Relaxed structures: Ca6HfS8

In Ca6HfS8, every Hf atom was replaced by Ti or Zr. Each began in the structure of Ca6HfS8, and the atoms and the lattice relaxed within its symmetry.

Ca6HfS8 (Fm-3m), relaxed in AM05 (VASP):
{"group": "Fm-3m", "cell": {"a": 11.225}, "sites": [["Ca", "24d", 0, 0.25, 0.25], ["Hf", "4a", 0, 0, 0], ["S", "8c", 0.25, 0.25, 0.25], ["S", "24e", 0, 0, 0.228]]}

Ca6HfS8 (Fm-3m), relaxed in optB88-vdW (CP2K):
{"group": "Fm-3m", "cell": {"a": 11.264}, "sites": [["Ca", "24d", 0, 0.25, 0.25], ["Hf", "4a", 0, 0, 0], ["S", "8c", 0.25, 0.25, 0.25], ["S", "24e", 0, 0, 0.2294]]}

Ca6TiS8 (Fm-3m), relaxed in PBEsol (our DFT code):
{"group": "Fm-3m", "cell": {"a": 11.117}, "sites": [["Ca", "24d", 0, 0.25, 0.25], ["S", "8c", 0.25, 0.25, 0.25], ["S", "24e", 0, 0, 0.2226], ["Ti", "4a", 0, 0, 0]]}

Ca6ZrS8 (Fm-3m), relaxed in PBEsol (our DFT code):
{"group": "Fm-3m", "cell": {"a": 11.183}, "sites": [["Ca", "24d", 0, 0.25, 0.25], ["S", "8c", 0.25, 0.25, 0.25], ["S", "24e", 0, 0, 0.2307], ["Zr", "4a", 0, 0, 0]]}

Ca6ZrS8 (Fm-3m), relaxed in AM05 (VASP):
{"group": "Fm-3m", "cell": {"a": 11.235}, "sites": [["Ca", "24d", 0, 0.25, 0.25], ["S", "8c", 0.25, 0.25, 0.25], ["S", "24e", 0, 0, 0.2298], ["Zr", "4a", 0, 0, 0]]}

Ca6ZrS8 (Fm-3m), relaxed in optB88-vdW (CP2K):
{"group": "Fm-3m", "cell": {"a": 11.275}, "sites": [["Ca", "24d", 0, 0.25, 0.25], ["S", "8c", 0.25, 0.25, 0.25], ["S", "24e", 0, 0, 0.2316], ["Zr", "4a", 0, 0, 0]]}
